Relaxed structures: Ibam SiS2(100) on Pn-3m SiC2N4(111)

3 cells of SiS2(100) on 2 of SiC2N4(111), with [010] along [10-1]; the film is strained by −1.1% and −1.9% in the plane and +0.8% along its normal. The learned potential PET-MAD placed the film on the substrate, for up to three pairs of terminations. DFT then relaxed up to 6 Å on each side of the interface, with the rest of the substrate held and the rest of the film rigid, and the same atoms of each slab alone.

The strained slab of Ibam SiS2(100) alone (84 S and 42 Si atoms), relaxed in r2SCAN+rVV10:
126
Lattice="9.3895 0 0 0 16.2631 0 0 0 33.6" pbc="T T F"
S 5.873 0.778 7.111
S 8.154 3.489 7.119
S 5.872 6.198 7.112
S 8.154 8.908 7.117
S 5.873 11.62 7.109
S 8.154 14.33 7.116
Si 7.011 2.133 8.285
Si 7.01 4.843 8.286
Si 7.009 7.553 8.285
Si 7.01 10.264 8.283
Si 7.01 12.975 8.283
Si 7.01 15.685 8.284
S 5.854 3.487 9.448
S 5.854 8.91 9.447
S 5.854 14.329 9.446
S 8.159 0.776 9.454
S 8.158 6.199 9.456
S 8.159 11.619 9.453
S 3.448 0.774 10.002
S 1.193 3.484 10.001
S 3.448 6.194 10.003
S 1.194 8.904 10
S 3.448 11.615 10.002
S 1.194 14.326 9.999
Si 2.319 2.128 11.188
Si 2.32 4.839 11.188
Si 2.319 7.55 11.188
Si 2.32 10.26 11.187
Si 2.32 12.97 11.187
Si 2.321 15.681 11.187
S 1.181 0.772 12.366
S 3.455 3.483 12.369
S 1.181 6.194 12.366
S 3.456 8.904 12.368
S 1.181 11.615 12.365
S 3.457 14.325 12.367
S 5.881 0.764 12.81
S 8.149 3.474 12.809
S 5.881 6.185 12.81
S 8.149 8.895 12.809
S 5.881 11.606 12.81
S 8.149 14.316 12.809
Si 7.015 2.119 13.988
Si 7.015 4.829 13.987
Si 7.015 7.54 13.988
Si 7.015 10.25 13.987
Si 7.015 12.961 13.988
Si 7.015 15.671 13.987
S 8.145 0.764 15.169
S 5.885 3.475 15.168
S 8.145 6.185 15.169
S 5.885 8.896 15.168
S 8.145 11.606 15.169
S 5.885 14.317 15.168
S 3.454 0.763 15.621
S 1.187 3.474 15.622
S 3.454 6.184 15.621
S 1.187 8.895 15.622
S 3.454 11.605 15.621
S 1.187 14.316 15.622
Si 2.321 2.119 16.799
Si 2.32 4.83 16.8
Si 2.321 7.54 16.799
Si 2.32 10.251 16.8
Si 2.321 12.961 16.799
Si 2.32 15.672 16.8
S 1.19 0.764 17.981
S 3.45 3.474 17.981
S 1.19 6.185 17.981
S 3.45 8.895 17.981
S 1.19 11.606 17.981
S 3.45 14.316 17.981
S 5.881 0.764 18.434
S 8.149 3.474 18.433
S 5.881 6.185 18.434
S 8.149 8.895 18.433
S 5.881 11.606 18.434
S 8.149 14.316 18.433
Si 7.015 2.119 19.612
Si 7.015 4.829 19.611
Si 7.015 7.54 19.612
Si 7.015 10.25 19.611
Si 7.015 12.961 19.612
Si 7.015 15.671 19.611
S 8.145 0.764 20.793
S 5.885 3.475 20.793
S 8.145 6.185 20.793
S 5.885 8.896 20.793
S 8.145 11.606 20.793
S 5.885 14.317 20.793
S 3.454 0.772 21.239
S 1.182 3.481 21.246
S 3.454 6.193 21.239
S 1.182 8.902 21.246
S 3.454 11.614 21.239
S 1.182 14.323 21.246
Si 2.322 2.127 22.42
Si 2.32 4.838 22.419
Si 2.322 7.548 22.42
Si 2.32 10.259 22.419
Si 2.322 12.969 22.42
Si 2.32 15.68 22.419
S 1.196 0.772 23.607
S 3.451 3.484 23.601
S 1.196 6.193 23.607
S 3.451 8.905 23.601
S 1.196 11.614 23.607
S 3.451 14.326 23.601
S 8.152 3.491 24.149
S 8.152 8.912 24.149
S 8.152 14.333 24.149
S 5.852 0.779 24.16
S 5.852 6.2 24.16
S 5.852 11.621 24.16
Si 7.007 2.136 25.317
Si 7.008 4.845 25.318
Si 7.007 7.557 25.317
Si 7.008 10.266 25.318
Si 7.007 12.978 25.317
Si 7.008 15.687 25.318
S 8.157 0.781 26.483
S 5.87 3.49 26.496
S 8.157 6.202 26.483
S 5.87 8.911 26.496
S 8.157 11.623 26.483
S 5.87 14.332 26.496
